Relaxed structures from a DFT study of the step SiH4(g) → SiH3* + H* (at an atom of a step's edge and the lower terrace's nearest (bare Si and bare C); with very narrow terraces) on otherwise H-covered 4H-SiC(000-1) with bilayer steps

They can include metastable forms, forms that only their symmetry keeps from distorting, and reference structures, such as a clean host or a free molecule. Many lattices were held, and may come from another functional. Learned potentials proposed many of the starting structures, and made any amorphous part.

A slab (80 C, 74 H and 81 Si atoms), relaxed in r2SCAN+rVV10 with the first 96 atoms held:
235
Lattice="12.2996 0 0 0 21.3035 0 0 0 19" pbc="T T F"
H 0 0 4.75
H 3.075 0 4.75
H 6.15 0 4.75
H 9.225 0 4.75
H 1.537 2.663 4.75
H 4.612 2.663 4.75
H 7.687 2.663 4.75
H 10.762 2.663 4.75
H 0 5.326 4.75
H 3.075 5.326 4.75
H 6.15 5.326 4.75
H 9.225 5.326 4.75
H 1.537 7.989 4.75
H 4.612 7.989 4.75
H 7.687 7.989 4.75
H 10.762 7.989 4.75
H 0 10.652 4.75
H 3.075 10.652 4.75
H 6.15 10.652 4.75
H 9.225 10.652 4.75
H 1.537 13.315 4.75
H 4.612 13.315 4.75
H 7.687 13.315 4.75
H 10.762 13.315 4.75
H 0 15.978 4.75
H 3.075 15.978 4.75
H 6.15 15.978 4.75
H 9.225 15.978 4.75
H 1.537 18.641 4.75
H 4.612 18.641 4.75
H 7.687 18.641 4.75
H 10.762 18.641 4.75
Si 0 0 6.24
Si 3.075 0 6.24
Si 6.15 0 6.24
Si 9.225 0 6.24
Si 1.537 2.663 6.24
Si 4.612 2.663 6.24
Si 7.687 2.663 6.24
Si 10.762 2.663 6.24
Si 0 5.326 6.24
Si 3.075 5.326 6.24
Si 6.15 5.326 6.24
Si 9.225 5.326 6.24
Si 1.537 7.989 6.24
Si 4.612 7.989 6.24
Si 7.687 7.989 6.24
Si 10.762 7.989 6.24
Si 0 10.652 6.24
Si 3.075 10.652 6.24
Si 6.15 10.652 6.24
Si 9.225 10.652 6.24
Si 1.537 13.315 6.24
Si 4.612 13.315 6.24
Si 7.687 13.315 6.24
Si 10.762 13.315 6.24
Si 0 15.978 6.24
Si 3.075 15.978 6.24
Si 6.15 15.978 6.24
Si 9.225 15.978 6.24
Si 1.537 18.641 6.24
Si 4.612 18.641 6.24
Si 7.687 18.641 6.24
Si 10.762 18.641 6.24
C 0 1.775 6.867
C 3.075 1.775 6.867
C 6.15 1.775 6.867
C 9.225 1.775 6.867
C 1.537 4.438 6.867
C 4.612 4.438 6.867
C 7.687 4.438 6.867
C 10.762 4.438 6.867
C 0 7.101 6.867
C 3.075 7.101 6.867
C 6.15 7.101 6.867
C 9.225 7.101 6.867
C 1.537 9.764 6.867
C 4.612 9.764 6.867
C 7.687 9.764 6.867
C 10.762 9.764 6.867
C 0 12.427 6.867
C 3.075 12.427 6.867
C 6.15 12.427 6.867
C 9.225 12.427 6.867
C 1.537 15.09 6.867
C 4.612 15.09 6.867
C 7.687 15.09 6.867
C 10.762 15.09 6.867
C 0 17.753 6.867
C 3.075 17.753 6.867
C 6.15 17.753 6.867
C 9.225 17.753 6.867
C 1.537 20.416 6.867
C 4.612 20.416 6.867
C 7.687 20.416 6.867
C 10.762 20.416 6.867
Si 1.537 4.441 8.749
Si 4.611 4.439 8.747
Si 7.688 4.439 8.747
Si 10.762 4.441 8.749
Si 3.072 7.104 8.747
Si 6.15 7.099 8.749
Si 9.227 7.104 8.747
Si 1.536 9.763 8.748
Si 10.763 9.763 8.748
Si 0 12.424 8.748
Si 3.075 12.423 8.748
Si 6.15 12.422 8.748
Si 9.224 12.423 8.748
Si 1.537 20.422 8.735
Si 4.612 20.423 8.735
Si 7.687 20.423 8.735
Si 10.762 20.422 8.735
Si 0 1.779 8.752
Si 3.075 1.779 8.752
Si 6.15 1.779 8.753
Si 9.225 1.779 8.752
Si 0 7.104 8.75
Si 4.613 9.758 8.755
Si 7.687 9.758 8.755
Si 1.538 15.09 8.757
Si 4.612 15.09 8.758
Si 7.687 15.09 8.758
Si 10.762 15.09 8.757
Si 0 17.747 8.763
Si 3.075 17.748 8.763
Si 6.15 17.747 8.763
Si 9.225 17.748 8.763
C 1.538 0.889 9.34
C 4.612 0.889 9.341
C 7.688 0.889 9.341
C 10.762 0.889 9.34
C 0 3.554 9.341
C 3.074 3.554 9.341
C 6.15 3.555 9.342
C 9.225 3.554 9.341
C 1.538 6.216 9.333
C 4.609 6.215 9.325
C 7.691 6.215 9.324
C 10.762 6.216 9.333
C 0 19.537 9.316
C 3.075 19.537 9.316
C 6.15 19.537 9.316
C 9.225 19.537 9.316
C 0 8.875 9.381
C 3.073 8.875 9.38
C 6.15 8.861 9.403
C 9.227 8.875 9.38
C 1.537 11.535 9.379
C 4.613 11.532 9.38
C 7.687 11.532 9.379
C 10.762 11.535 9.379
C 0 14.197 9.378
C 3.075 14.195 9.377
C 6.15 14.195 9.378
C 9.224 14.195 9.377
C 1.538 16.868 9.412
C 4.612 16.867 9.412
C 7.688 16.867 9.412
C 10.761 16.868 9.412
H 1.538 0.883 10.443
H 4.612 0.883 10.443
H 7.688 0.883 10.443
H 10.762 0.883 10.443
H 0 3.558 10.444
H 3.076 3.558 10.444
H 6.15 3.56 10.445
H 9.223 3.558 10.444
H 1.539 6.201 10.434
H 4.587 6.192 10.425
H 7.712 6.192 10.423
H 10.761 6.201 10.434
H 0 19.584 10.411
H 3.075 19.585 10.411
H 6.15 19.585 10.411
H 9.225 19.584 10.411
Si 0 8.875 11.262
Si 3.066 8.877 11.259
Si 6.15 8.855 11.298
Si 9.232 8.877 11.259
Si 1.536 11.524 11.269
Si 4.612 11.522 11.269
Si 7.688 11.522 11.269
Si 10.763 11.524 11.27
Si 0 14.18 11.266
Si 3.075 14.178 11.266
Si 6.15 14.177 11.266
Si 9.225 14.178 11.265
Si 1.538 16.847 11.312
Si 4.612 16.846 11.312
Si 7.687 16.846 11.312
Si 10.762 16.847 11.312
H 0 7.475 11.789
H 3.054 7.477 11.78
H 9.241 7.477 11.782
C 1.534 9.746 11.87
C 4.602 9.744 11.876
C 7.697 9.745 11.875
C 10.765 9.745 11.87
C 0 12.406 11.866
C 3.074 12.404 11.866
C 6.15 12.401 11.867
C 9.225 12.404 11.866
C 1.538 15.055 11.864
C 4.612 15.054 11.864
C 7.687 15.054 11.864
C 10.761 15.055 11.864
H 0 18.697 12.05
H 3.076 18.697 12.05
H 6.15 18.696 12.05
H 9.223 18.697 12.05
C 0 17.605 12.059
C 3.075 17.605 12.06
C 6.15 17.604 12.059
C 9.224 17.605 12.06
H 7.325 5.981 12.533
H 4.943 6.022 12.573
Si 6.15 6.888 12.634
H 1.537 9.745 12.97
H 10.762 9.744 12.971
H 4.585 9.754 12.977
H 7.714 9.755 12.976
H 0 12.412 12.968
H 3.075 12.411 12.968
H 6.15 12.408 12.969
H 9.224 12.411 12.968
H 1.538 15.043 12.966
H 4.612 15.042 12.966
H 7.688 15.042 12.966
H 10.761 15.043 12.966
H 0 17.303 13.117
H 3.075 17.303 13.117
H 6.15 17.303 13.117
H 9.225 17.303 13.117
H 6.183 7.465 14.013

A slab (80 C, 74 H and 81 Si atoms), relaxed in rev-vdW-DF2 with the first 96 atoms held:
235
Lattice="12.2996 0 0 0 21.3035 0 0 0 19" pbc="T T F"
H 0 0 4.75
H 3.075 0 4.75
H 6.15 0 4.75
H 9.225 0 4.75
H 1.537 2.663 4.75
H 4.612 2.663 4.75
H 7.687 2.663 4.75
H 10.762 2.663 4.75
H 0 5.326 4.75
H 3.075 5.326 4.75
H 6.15 5.326 4.75
H 9.225 5.326 4.75
H 1.537 7.989 4.75
H 4.612 7.989 4.75
H 7.687 7.989 4.75
H 10.762 7.989 4.75
H 0 10.652 4.75
H 3.075 10.652 4.75
H 6.15 10.652 4.75
H 9.225 10.652 4.75
H 1.537 13.315 4.75
H 4.612 13.315 4.75
H 7.687 13.315 4.75
H 10.762 13.315 4.75
H 0 15.978 4.75
H 3.075 15.978 4.75
H 6.15 15.978 4.75
H 9.225 15.978 4.75
H 1.537 18.641 4.75
H 4.612 18.641 4.75
H 7.687 18.641 4.75
H 10.762 18.641 4.75
Si 0 0 6.24
Si 3.075 0 6.24
Si 6.15 0 6.24
Si 9.225 0 6.24
Si 1.537 2.663 6.24
Si 4.612 2.663 6.24
Si 7.687 2.663 6.24
Si 10.762 2.663 6.24
Si 0 5.326 6.24
Si 3.075 5.326 6.24
Si 6.15 5.326 6.24
Si 9.225 5.326 6.24
Si 1.537 7.989 6.24
Si 4.612 7.989 6.24
Si 7.687 7.989 6.24
Si 10.762 7.989 6.24
Si 0 10.652 6.24
Si 3.075 10.652 6.24
Si 6.15 10.652 6.24
Si 9.225 10.652 6.24
Si 1.537 13.315 6.24
Si 4.612 13.315 6.24
Si 7.687 13.315 6.24
Si 10.762 13.315 6.24
Si 0 15.978 6.24
Si 3.075 15.978 6.24
Si 6.15 15.978 6.24
Si 9.225 15.978 6.24
Si 1.537 18.641 6.24
Si 4.612 18.641 6.24
Si 7.687 18.641 6.24
Si 10.762 18.641 6.24
C 0 1.775 6.867
C 3.075 1.775 6.867
C 6.15 1.775 6.867
C 9.225 1.775 6.867
C 1.537 4.438 6.867
C 4.612 4.438 6.867
C 7.687 4.438 6.867
C 10.762 4.438 6.867
C 0 7.101 6.867
C 3.075 7.101 6.867
C 6.15 7.101 6.867
C 9.225 7.101 6.867
C 1.537 9.764 6.867
C 4.612 9.764 6.867
C 7.687 9.764 6.867
C 10.762 9.764 6.867
C 0 12.427 6.867
C 3.075 12.427 6.867
C 6.15 12.427 6.867
C 9.225 12.427 6.867
C 1.537 15.09 6.867
C 4.612 15.09 6.867
C 7.687 15.09 6.867
C 10.762 15.09 6.867
C 0 17.753 6.867
C 3.075 17.753 6.867
C 6.15 17.753 6.867
C 9.225 17.753 6.867
C 1.537 20.416 6.867
C 4.612 20.416 6.867
C 7.687 20.416 6.867
C 10.762 20.416 6.867
Si 1.537 20.422 8.744
Si 4.612 20.422 8.744
Si 7.687 20.422 8.744
Si 10.762 20.422 8.744
Si 0 1.779 8.761
Si 3.075 1.779 8.761
Si 6.15 1.78 8.761
Si 9.225 1.779 8.761
Si 1.537 4.441 8.757
Si 4.611 4.439 8.755
Si 7.688 4.439 8.755
Si 10.762 4.441 8.757
Si 0 7.104 8.757
Si 3.073 7.105 8.754
Si 6.15 7.099 8.756
Si 9.227 7.104 8.754
Si 1.536 9.762 8.759
Si 4.613 9.757 8.765
Si 7.686 9.757 8.765
Si 10.763 9.762 8.759
Si 0 12.424 8.759
Si 3.075 12.422 8.759
Si 6.15 12.422 8.759
Si 9.224 12.422 8.759
Si 1.538 15.09 8.768
Si 4.612 15.09 8.768
Si 7.687 15.09 8.768
Si 10.762 15.09 8.768
Si 0 17.747 8.771
Si 3.075 17.747 8.771
Si 6.15 17.747 8.772
Si 9.225 17.747 8.771
C 1.537 6.217 9.348
C 4.609 6.215 9.341
C 7.691 6.215 9.34
C 10.762 6.217 9.348
C 0 19.537 9.332
C 3.075 19.537 9.332
C 6.15 19.537 9.332
C 9.225 19.537 9.332
C 1.537 0.888 9.357
C 4.612 0.889 9.357
C 7.687 0.889 9.357
C 10.762 0.888 9.357
C 0 3.555 9.357
C 3.074 3.555 9.358
C 6.15 3.556 9.358
C 9.225 3.555 9.358
C 0 8.874 9.398
C 3.073 8.874 9.396
C 6.15 8.859 9.418
C 9.226 8.874 9.396
C 1.537 11.534 9.398
C 4.613 11.531 9.398
C 7.686 11.531 9.398
C 10.762 11.534 9.398
C 0 14.196 9.396
C 3.075 14.195 9.396
C 6.15 14.195 9.396
C 9.224 14.195 9.396
C 1.538 16.868 9.429
C 4.612 16.868 9.429
C 7.687 16.868 9.429
C 10.762 16.868 9.429
H 4.588 6.19 10.449
H 7.711 6.19 10.447
H 0 19.588 10.436
H 3.075 19.588 10.436
H 6.15 19.588 10.436
H 9.225 19.588 10.436
H 1.537 0.882 10.468
H 4.612 0.883 10.469
H 7.687 0.883 10.469
H 10.762 0.882 10.468
H 0 3.559 10.469
H 3.076 3.559 10.47
H 6.15 3.56 10.47
H 9.223 3.559 10.47
H 1.538 6.199 10.458
H 10.761 6.199 10.458
Si 6.15 8.835 11.321
Si 0 8.856 11.287
Si 3.067 8.858 11.283
Si 9.232 8.858 11.284
Si 1.536 11.517 11.296
Si 4.612 11.514 11.295
Si 7.687 11.515 11.295
Si 10.763 11.517 11.296
Si 0 14.183 11.292
Si 3.075 14.181 11.292
Si 6.15 14.18 11.292
Si 9.225 14.181 11.292
Si 1.538 16.862 11.338
Si 4.612 16.861 11.338
Si 7.687 16.861 11.338
Si 10.762 16.862 11.338
H 0 7.441 11.808
H 3.052 7.444 11.798
H 9.244 7.444 11.799
C 1.534 9.732 11.902
C 4.604 9.73 11.907
C 7.696 9.732 11.907
C 10.765 9.732 11.902
C 0 12.404 11.899
C 3.075 12.401 11.898
C 6.15 12.399 11.899
C 9.225 12.402 11.898
C 1.538 15.065 11.896
C 4.613 15.063 11.896
C 7.687 15.063 11.896
C 10.762 15.065 11.896
C 0 17.629 12.093
C 3.075 17.629 12.094
C 6.15 17.628 12.094
C 9.224 17.629 12.094
H 0 18.73 12.081
H 3.076 18.729 12.081
H 6.15 18.729 12.081
H 9.223 18.73 12.081
H 7.336 5.946 12.554
H 4.935 5.983 12.589
Si 6.151 6.856 12.657
H 1.537 9.733 13.012
H 4.587 9.742 13.017
H 7.712 9.742 13.017
H 10.762 9.732 13.012
H 0 12.411 13.01
H 3.075 12.408 13.01
H 6.15 12.406 13.01
H 9.224 12.409 13.01
H 4.612 15.049 13.008
H 7.687 15.049 13.008
H 1.538 15.05 13.007
H 10.762 15.051 13.007
H 0 17.324 13.159
H 3.075 17.324 13.159
H 6.15 17.323 13.16
H 9.224 17.324 13.159
H 6.18 7.439 14.045

A slab (80 C, 74 H and 81 Si atoms), relaxed in PBEsol with the first 96 atoms held:
235
Lattice="12.2996 0 0 0 21.3035 0 0 0 19" pbc="T T F"
H 0 0 4.75
H 3.075 0 4.75
H 6.15 0 4.75
H 9.225 0 4.75
H 1.537 2.663 4.75
H 4.612 2.663 4.75
H 7.687 2.663 4.75
H 10.762 2.663 4.75
H 0 5.326 4.75
H 3.075 5.326 4.75
H 6.15 5.326 4.75
H 9.225 5.326 4.75
H 1.537 7.989 4.75
H 4.612 7.989 4.75
H 7.687 7.989 4.75
H 10.762 7.989 4.75
H 0 10.652 4.75
H 3.075 10.652 4.75
H 6.15 10.652 4.75
H 9.225 10.652 4.75
H 1.537 13.315 4.75
H 4.612 13.315 4.75
H 7.687 13.315 4.75
H 10.762 13.315 4.75
H 0 15.978 4.75
H 3.075 15.978 4.75
H 6.15 15.978 4.75
H 9.225 15.978 4.75
H 1.537 18.641 4.75
H 4.612 18.641 4.75
H 7.687 18.641 4.75
H 10.762 18.641 4.75
Si 0 0 6.24
Si 3.075 0 6.24
Si 6.15 0 6.24
Si 9.225 0 6.24
Si 1.537 2.663 6.24
Si 4.612 2.663 6.24
Si 7.687 2.663 6.24
Si 10.762 2.663 6.24
Si 0 5.326 6.24
Si 3.075 5.326 6.24
Si 6.15 5.326 6.24
Si 9.225 5.326 6.24
Si 1.537 7.989 6.24
Si 4.612 7.989 6.24
Si 7.687 7.989 6.24
Si 10.762 7.989 6.24
Si 0 10.652 6.24
Si 3.075 10.652 6.24
Si 6.15 10.652 6.24
Si 9.225 10.652 6.24
Si 1.537 13.315 6.24
Si 4.612 13.315 6.24
Si 7.687 13.315 6.24
Si 10.762 13.315 6.24
Si 0 15.978 6.24
Si 3.075 15.978 6.24
Si 6.15 15.978 6.24
Si 9.225 15.978 6.24
Si 1.537 18.641 6.24
Si 4.612 18.641 6.24
Si 7.687 18.641 6.24
Si 10.762 18.641 6.24
C 0 1.775 6.867
C 3.075 1.775 6.867
C 6.15 1.775 6.867
C 9.225 1.775 6.867
C 1.537 4.438 6.867
C 4.612 4.438 6.867
C 7.687 4.438 6.867
C 10.762 4.438 6.867
C 0 7.101 6.867
C 3.075 7.101 6.867
C 6.15 7.101 6.867
C 9.225 7.101 6.867
C 1.537 9.764 6.867
C 4.612 9.764 6.867
C 7.687 9.764 6.867
C 10.762 9.764 6.867
C 0 12.427 6.867
C 3.075 12.427 6.867
C 6.15 12.427 6.867
C 9.225 12.427 6.867
C 1.537 15.09 6.867
C 4.612 15.09 6.867
C 7.687 15.09 6.867
C 10.762 15.09 6.867
C 0 17.753 6.867
C 3.075 17.753 6.867
C 6.15 17.753 6.867
C 9.225 17.753 6.867
C 1.537 20.416 6.867
C 4.612 20.416 6.867
C 7.687 20.416 6.867
C 10.762 20.416 6.867
Si 4.611 4.439 8.75
Si 7.688 4.439 8.749
Si 3.073 7.104 8.749
Si 9.227 7.104 8.749
Si 1.537 20.422 8.739
Si 4.612 20.422 8.739
Si 7.687 20.422 8.739
Si 10.762 20.422 8.739
Si 0 1.779 8.754
Si 3.075 1.779 8.754
Si 6.15 1.779 8.754
Si 9.225 1.779 8.754
Si 1.537 4.442 8.751
Si 10.762 4.442 8.751
Si 0 7.104 8.751
Si 6.15 7.098 8.751
Si 1.536 9.763 8.751
Si 4.613 9.758 8.757
Si 7.686 9.758 8.757
Si 10.763 9.763 8.751
Si 0 12.423 8.752
Si 3.075 12.422 8.752
Si 6.15 12.423 8.752
Si 9.224 12.422 8.752
Si 1.538 15.09 8.761
Si 4.612 15.09 8.761
Si 7.687 15.09 8.761
Si 10.762 15.09 8.761
Si 0 17.747 8.764
Si 3.075 17.747 8.765
Si 6.15 17.747 8.765
Si 9.225 17.747 8.765
C 1.537 0.889 9.348
C 4.612 0.889 9.348
C 7.687 0.889 9.348
C 10.762 0.889 9.348
C 0 3.555 9.349
C 3.074 3.554 9.349
C 6.15 3.555 9.349
C 9.225 3.554 9.349
C 1.537 6.218 9.341
C 4.609 6.216 9.335
C 7.69 6.216 9.335
C 10.762 6.218 9.341
C 0 19.536 9.325
C 3.075 19.536 9.325
C 6.15 19.536 9.325
C 9.225 19.536 9.325
C 0 8.876 9.383
C 3.073 8.876 9.382
C 6.15 8.862 9.405
C 9.226 8.876 9.383
C 1.537 11.534 9.386
C 4.613 11.532 9.386
C 7.686 11.532 9.385
C 10.762 11.534 9.386
C 0 14.196 9.383
C 3.075 14.195 9.383
C 6.15 14.195 9.383
C 9.224 14.195 9.383
C 1.538 16.867 9.417
C 4.612 16.867 9.417
C 7.687 16.867 9.417
C 10.762 16.867 9.417
H 4.592 6.2 10.446
H 7.707 6.199 10.445
H 0 19.575 10.431
H 3.075 19.576 10.431
H 6.15 19.576 10.431
H 9.225 19.575 10.431
H 1.537 0.884 10.459
H 4.612 0.885 10.459
H 7.687 0.885 10.459
H 10.762 0.884 10.459
H 0 3.558 10.46
H 3.076 3.558 10.46
H 6.15 3.56 10.46
H 9.223 3.558 10.46
H 1.538 6.211 10.452
H 10.761 6.211 10.452
Si 0 8.867 11.265
Si 3.068 8.869 11.262
Si 6.15 8.854 11.298
Si 9.23 8.869 11.262
Si 1.536 11.518 11.278
Si 4.612 11.519 11.277
Si 7.688 11.52 11.276
Si 10.763 11.518 11.278
Si 0 14.179 11.273
Si 3.074 14.178 11.273
Si 6.15 14.177 11.273
Si 9.225 14.178 11.273
Si 4.612 16.85 11.319
Si 7.687 16.85 11.319
Si 1.537 16.85 11.319
Si 10.762 16.85 11.319
H 0 7.446 11.783
H 3.063 7.449 11.777
H 9.232 7.449 11.778
C 1.534 9.736 11.883
C 4.603 9.739 11.887
C 7.696 9.74 11.887
C 10.765 9.736 11.883
C 0 12.402 11.88
C 3.074 12.402 11.879
C 6.15 12.4 11.88
C 9.225 12.402 11.879
C 1.537 15.057 11.877
C 4.612 15.056 11.877
C 7.687 15.056 11.877
C 10.762 15.058 11.877
C 0 17.615 12.07
C 3.075 17.614 12.07
C 6.15 17.614 12.07
C 9.224 17.614 12.07
H 0 18.717 12.054
H 3.076 18.716 12.054
H 6.15 18.716 12.054
H 9.224 18.716 12.054
H 7.34 5.972 12.533
H 4.933 6.006 12.564
Si 6.15 6.884 12.626
H 1.537 9.733 12.992
H 4.589 9.744 12.997
H 7.71 9.744 12.996
H 10.763 9.733 12.992
H 0 12.41 12.99
H 3.075 12.409 12.989
H 6.15 12.407 12.99
H 9.224 12.409 12.989
H 1.537 15.046 12.988
H 4.612 15.045 12.988
H 7.687 15.045 12.988
H 10.762 15.046 12.988
H 0 17.311 13.136
H 3.075 17.311 13.136
H 6.15 17.311 13.136
H 9.225 17.311 13.136
H 6.176 7.462 14.02
